Relaxed structures: Ni(111) on TaN(10−10) (tungsten carbide structure)

The metal film is strained to fit the substrate, and the learned potential PET-MAD placed it. DFT then relaxed the substrate's upper half and the film's two nearest planes, with the rest of the film rigid.

The substrate's slab alone (32 N and 32 Ta atoms), relaxed in r2SCAN+rVV10:
64
Lattice="-5.8596 2.88 0 -5.8596 -8.6401 0 0 0 27.492" pbc="T T F"
N -8.815 -5.778 5.5
N -5.885 -5.778 5.5
N -8.815 -2.898 5.5
N -5.885 -2.898 5.5
N -2.955 -2.898 5.5
N -5.885 -0.018 5.5
N -2.955 -0.018 5.5
N -0.025 -0.018 5.5
Ta -7.348 -7.217 5.959
Ta -10.278 -4.337 5.959
Ta -7.348 -4.337 5.959
Ta -4.418 -4.337 5.959
Ta -7.348 -1.457 5.959
Ta -4.418 -1.457 5.959
Ta -1.488 -1.457 5.959
Ta -4.418 1.423 5.959
Ta -8.789 -5.761 8.303
Ta -5.859 -5.761 8.303
Ta -8.789 -2.881 8.303
Ta -5.859 -2.881 8.303
Ta -2.93 -2.881 8.303
Ta -5.859 -0.001 8.303
Ta -2.93 -0.001 8.303
Ta -5.859 2.879 8.303
N -7.325 -7.2 9.175
N -10.254 -4.32 9.175
N -7.325 -4.32 9.175
N -4.395 -4.32 9.175
N -7.325 -1.44 9.175
N -4.395 -1.44 9.175
N -1.465 -1.44 9.175
N -4.395 1.44 9.175
Ta -10.254 -5.76 10.866
Ta -7.325 -5.76 10.866
Ta -4.395 -5.76 10.866
Ta -7.325 -2.88 10.866
Ta -4.395 -2.88 10.866
Ta -7.324 0 10.866
Ta -4.395 0 10.866
Ta -1.465 0 10.866
N -5.859 -7.2 11.704
N -8.789 -4.32 11.704
N -5.859 -4.32 11.704
N -2.93 -4.32 11.704
N -5.859 -1.44 11.704
N -2.93 -1.44 11.704
N -5.859 1.44 11.704
N -2.93 1.44 11.704
Ta -8.789 -5.761 13.458
Ta -5.859 -5.761 13.458
Ta -8.789 -2.881 13.458
Ta -5.859 -2.881 13.458
Ta -2.93 -2.881 13.458
Ta -5.859 -0.001 13.458
Ta -2.93 -0.001 13.458
Ta -5.859 2.879 13.458
N -7.324 -7.201 14.061
N -10.254 -4.32 14.061
N -7.324 -4.32 14.061
N -4.395 -4.32 14.061
N -7.324 -1.44 14.061
N -4.395 -1.44 14.061
N -1.465 -1.44 14.061
N -4.395 1.44 14.061

The strained film alone (52 Ni atoms), relaxed in r2SCAN+rVV10:
52
Lattice="-5.8596 2.88 0 -5.8596 -8.6401 0 0 0 27.492" pbc="T T F"
Ni -9.065 -7.017 16.214
Ni -6.811 -6.352 16.214
Ni -4.557 -5.687 16.214
Ni -10.868 -5.244 16.214
Ni -8.614 -4.58 16.214
Ni -6.36 -3.915 16.214
Ni -4.107 -3.25 16.214
Ni -1.853 -2.586 16.214
Ni -8.163 -2.143 16.214
Ni -5.91 -1.478 16.214
Ni -3.656 -0.814 16.214
Ni -1.402 -0.149 16.214
Ni -5.459 0.959 16.214
Ni -7.714 -7.443 18.195
Ni -5.461 -6.779 18.195
Ni -9.518 -5.671 18.195
Ni -7.264 -5.006 18.195
Ni -5.01 -4.342 18.195
Ni -2.756 -3.677 18.195
Ni -9.067 -3.234 18.195
Ni -6.813 -2.569 18.195
Ni -4.559 -1.905 18.195
Ni -2.306 -1.24 18.195
Ni -6.362 -0.132 18.195
Ni -4.109 0.532 18.195
Ni -5.912 2.304 18.195
Ni -6.37 -7.87 20.184
Ni -8.173 -6.097 20.184
Ni -5.919 -5.433 20.184
Ni -3.665 -4.768 20.184
Ni -9.976 -4.325 20.184
Ni -7.722 -3.66 20.184
Ni -5.468 -2.996 20.184
Ni -3.215 -2.331 20.184
Ni -7.271 -1.223 20.184
Ni -5.017 -0.559 20.184
Ni -2.764 0.106 20.184
Ni -6.82 1.214 20.184
Ni -4.567 1.878 20.184
Ni -6.82 -6.467 22.185
Ni -4.567 -5.802 22.185
Ni -10.877 -5.359 22.185
Ni -8.623 -4.694 22.185
Ni -6.37 -4.03 22.185
Ni -4.116 -3.365 22.185
Ni -1.862 -2.7 22.185
Ni -8.173 -2.257 22.185
Ni -5.919 -1.593 22.185
Ni -3.665 -0.928 22.185
Ni -1.412 -0.263 22.185
Ni -5.468 0.844 22.185
Ni -3.215 1.509 22.185
